Relaxed structures from a DFT study of Ti substituting for Si at the metastable form of the coincidence interface of C54 TiSi2(001) with N-terminated wurtzite AlN(000-1)

They can include metastable forms and reference structures, such as a clean host or a free molecule. Learned potentials proposed many of the starting structures, and made any amorphous part.

A slab (Al36N36Si54Ti27, net moment 3.4 μB), relaxed in r2SCAN with the first 30 atoms held:
153
Lattice="9.5153 0 0 4.7153 8.2648 0 0 0 36.88" pbc="T T F"
N 11.171 5.067 13.536
N 3.264 2.288 13.556
N 4.846 5.055 13.551
N 8.016 5.071 13.63
N 9.573 7.799 13.648
N 6.41 7.801 13.685
N 6.425 2.31 13.767
N 9.617 2.317 13.761
N 12.746 7.788 13.779
Al 3.284 0.491 14.213
Al 4.761 3.267 14.203
Al 11.278 3.281 14.186
Al 6.401 5.943 14.205
Al 12.765 5.861 14.19
Al 9.617 5.959 14.163
Al 6.406 0.45 14.312
Al 9.639 0.461 14.348
Al 8.016 3.275 14.295
Si 3.304 4.128 16.388
Si 3.281 1.24 16.669
Si 5.774 5.519 16.674
Si 10.285 5.495 16.679
Si 0.882 0.023 16.814
Si 5.889 0.046 16.786
Ti 5.778 2.685 16.751
Ti 10.445 2.698 16.806
Si 8.1 3.957 16.783
Ti 8.064 6.863 16.813
Ti 12.829 6.898 16.798
Si 8.169 1.311 16.921
N 3.279 0.467 6.529
N 8.025 3.222 6.5
N 12.767 5.977 6.547
N 6.453 0.467 6.555
N 9.625 0.472 6.556
N 4.849 3.222 6.576
N 11.195 3.221 6.565
N 6.425 5.976 6.559
N 9.597 5.973 6.578
Al 3.226 2.26 6.866
Al 6.496 2.332 6.88
Al 9.591 2.356 6.86
Al 7.978 5.007 6.864
Al 11.238 5.04 6.869
Al 4.819 5.106 6.87
Al 6.461 7.807 6.862
Al 9.531 7.844 6.882
Al 12.757 7.755 6.883
N 3.281 2.315 8.842
N 6.425 2.283 8.828
N 9.604 2.274 8.834
N 4.85 5.032 8.842
N 8.02 5.062 8.836
N 11.156 5.059 8.846
N 6.374 7.818 8.831
N 9.612 7.805 8.831
N 12.752 7.849 8.829
Al 3.273 0.463 9.232
Al 12.764 5.985 9.218
Al 6.458 0.47 9.345
Al 9.616 0.472 9.348
Al 4.858 3.212 9.316
Al 8.025 3.212 9.265
Al 11.183 3.213 9.253
Al 6.425 5.982 9.269
Al 9.59 5.978 9.312
N 3.276 0.451 11.196
N 4.869 3.21 11.234
N 11.181 3.212 11.206
N 6.431 5.987 11.211
N 9.585 5.987 11.224
N 12.77 5.998 11.188
N 6.461 0.472 11.289
N 9.614 0.469 11.295
N 8.021 3.211 11.253
Al 4.843 5.064 11.65
Al 11.184 5.06 11.629
Al 3.262 2.289 11.653
Al 8.006 5.061 11.694
Al 6.417 7.807 11.733
Al 9.57 7.812 11.714
Al 6.439 2.308 11.765
Al 9.615 2.31 11.756
Al 12.756 7.797 11.774
Si 4.468 3.384 18.817
Ti 11.665 4.775 18.785
Ti 4.539 0.639 18.874
Si 2.23 2.044 18.878
Si 6.927 2.027 18.921
Si 9.27 3.376 18.922
Ti 6.906 4.778 18.883
Si 4.562 6.163 18.868
Si 9.326 6.168 18.886
Si 6.845 7.524 18.902
Si 11.615 7.515 18.921
Ti 9.312 0.637 19.02
Ti 2.165 0.649 21.033
Si 4.58 2.057 21.012
Si 2.11 3.397 21.009
Si 6.877 3.386 21.027
Ti 4.528 4.765 21.011
Ti 9.282 4.785 21.035
Si 11.693 6.139 21.015
Si 6.929 6.167 21.027
Si 9.243 7.515 21.034
Ti 6.934 0.634 21.054
Si 9.331 2.057 21.069
Si 4.484 7.475 21.063
Si 5.741 4.102 23.147
Si 8.058 5.469 23.145
Si 0.944 1.306 23.166
Si 5.688 1.31 23.165
Ti 3.343 2.71 23.164
Ti 8.1 2.707 23.151
Si 10.516 4.121 23.17
Si 3.298 5.461 23.163
Ti 5.715 6.85 23.162
Ti 10.465 6.837 23.177
Si 8.128 8.232 23.153
Si 12.878 8.211 23.173
Si 8.099 4.117 25.217
Si 3.379 1.285 25.296
Si 8.1 1.285 25.26
Ti 5.74 2.72 25.293
Ti 10.495 2.7 25.283
Si 3.331 4.134 25.306
Si 5.651 5.444 25.257
Ti 8.055 6.841 25.311
Ti 12.844 6.849 25.348
Si 5.763 8.243 25.328
Si 10.479 8.235 25.341
Si 10.432 5.493 25.39
Si 9.146 3.353 27.288
Si 7.024 1.909 27.414
Si 2.319 2.106 27.352
Si 4.521 3.573 27.401
Ti 6.881 4.741 27.36
Ti 9.328 0.652 27.476
Si 4.578 6.097 27.514
Si 9.145 6.181 27.527
Si 6.746 7.351 27.486
Si 11.579 7.63 27.524
Ti 4.571 0.727 27.575
Ti 11.563 4.718 27.581
Si 2.347 0.569 29.303
Si 10.398 2.558 29.307
Si 5.946 2.896 29.301
Ti 8.754 4.492 29.447
Si 12.705 6.514 29.397
Ti 3.409 2.971 29.583
Ti 10.263 6.927 29.627
Si 4.696 0.973 30.296
Si 11.256 4.701 30.332

A slab (Al36N36Si53Ti28, net moment 5 μB), relaxed in r2SCAN with the first 30 atoms held:
153
Lattice="9.5153 0 0 4.7153 8.2648 0 0 0 36.88" pbc="T T F"
N 11.171 5.067 13.536
N 3.264 2.288 13.556
N 4.846 5.055 13.551
N 8.016 5.071 13.63
N 9.573 7.799 13.648
N 6.41 7.801 13.685
N 6.425 2.31 13.767
N 9.617 2.317 13.761
N 12.746 7.788 13.779
Al 3.284 0.491 14.213
Al 4.761 3.267 14.203
Al 11.278 3.281 14.186
Al 6.401 5.943 14.205
Al 12.765 5.861 14.19
Al 9.617 5.959 14.163
Al 6.406 0.45 14.312
Al 9.639 0.461 14.348
Al 8.016 3.275 14.295
Si 3.304 4.128 16.388
Si 3.281 1.24 16.669
Si 5.774 5.519 16.674
Si 10.285 5.495 16.679
Si 0.882 0.023 16.814
Si 5.889 0.046 16.786
Ti 5.778 2.685 16.751
Ti 10.445 2.698 16.806
Si 8.1 3.957 16.783
Ti 8.064 6.863 16.813
Ti 12.829 6.898 16.798
Si 8.169 1.311 16.921
N 3.279 0.467 6.53
N 8.025 3.222 6.501
N 12.767 5.977 6.547
N 6.453 0.467 6.555
N 9.625 0.471 6.556
N 4.849 3.221 6.576
N 11.195 3.221 6.565
N 6.425 5.976 6.559
N 9.597 5.973 6.578
Al 3.226 2.26 6.866
Al 6.496 2.332 6.88
Al 9.591 2.356 6.86
Al 7.979 5.006 6.864
Al 11.238 5.039 6.869
Al 4.817 5.105 6.871
Al 6.461 7.809 6.863
Al 9.531 7.844 6.882
Al 12.756 7.755 6.883
N 3.281 2.315 8.842
N 6.425 2.283 8.828
N 9.604 2.274 8.834
N 4.851 5.032 8.842
N 8.019 5.063 8.835
N 11.156 5.059 8.845
N 6.374 7.818 8.831
N 9.612 7.805 8.831
N 12.752 7.849 8.829
Al 3.274 0.463 9.231
Al 12.764 5.985 9.218
Al 6.458 0.47 9.344
Al 9.615 0.472 9.349
Al 4.858 3.212 9.316
Al 8.025 3.212 9.264
Al 11.183 3.213 9.252
Al 6.425 5.982 9.272
Al 9.59 5.978 9.312
N 3.276 0.451 11.196
N 4.869 3.21 11.234
N 11.181 3.212 11.206
N 6.431 5.987 11.212
N 9.585 5.987 11.224
N 12.77 5.998 11.188
N 6.461 0.472 11.289
N 9.614 0.469 11.295
N 8.021 3.211 11.253
Al 11.184 5.06 11.629
Al 3.263 2.289 11.653
Al 4.843 5.064 11.65
Al 8.007 5.061 11.694
Al 6.417 7.807 11.733
Al 9.57 7.812 11.714
Al 6.439 2.308 11.765
Al 9.615 2.31 11.755
Al 12.756 7.797 11.775
Si 4.468 3.385 18.813
Ti 11.664 4.77 18.784
Ti 4.54 0.638 18.872
Si 2.228 2.04 18.88
Si 6.931 2.031 18.919
Si 9.266 3.373 18.931
Ti 6.905 4.779 18.886
Si 4.562 6.164 18.868
Si 9.326 6.17 18.89
Si 6.842 7.522 18.907
Si 11.613 7.512 18.917
Ti 9.31 0.639 19.02
Ti 2.161 0.649 21.045
Ti 6.93 0.633 21.043
Si 4.569 2.062 21.006
Si 2.114 3.389 21.015
Si 6.881 3.384 21.035
Ti 4.532 4.763 21.003
Ti 9.283 4.786 21.045
Si 11.699 6.133 21.003
Si 6.938 6.169 21.04
Si 9.23 7.529 21.035
Si 9.335 2.05 21.084
Si 4.485 7.47 21.066
Si 5.686 1.332 23.13
Si 5.748 4.112 23.145
Ti 10.466 6.824 23.145
Si 0.946 1.284 23.198
Ti 3.342 2.71 23.182
Ti 8.109 2.723 23.174
Si 10.522 4.108 23.174
Si 3.308 5.435 23.154
Si 8.055 5.453 23.169
Ti 5.71 6.838 23.181
Si 8.1 8.24 23.178
Si 12.865 8.22 23.153
Si 10.45 8.248 25.227
Si 8.123 1.298 25.268
Ti 5.701 2.721 25.258
Ti 10.495 2.704 25.29
Si 3.349 4.134 25.33
Si 8.136 4.106 25.329
Si 5.741 5.44 25.304
Ti 8.089 6.833 25.307
Ti 12.824 6.833 25.271
Si 3.27 1.282 25.358
Si 10.424 5.465 25.357
Si 5.737 8.175 25.387
Si 6.882 1.923 27.313
Si 4.714 6.26 27.344
Si 11.555 7.641 27.323
Ti 4.619 0.699 27.419
Si 9.379 3.442 27.368
Ti 9.229 0.712 27.496
Si 4.494 3.393 27.451
Si 9.187 6.194 27.548
Si 2.181 2.002 27.562
Ti 6.931 4.671 27.553
Ti 11.73 4.931 27.572
Ti 6.93 7.668 27.768
Si 8.004 2.578 29.221
Si 12.926 7.172 29.267
Si 5.278 2.264 29.467
Ti 4.82 4.913 29.495
Ti 10.275 7.343 29.528
Si 2.702 3.266 29.616
Ti 9.625 4.457 29.617
Si 7.834 6.194 29.637
Si 11.869 5.434 30.388
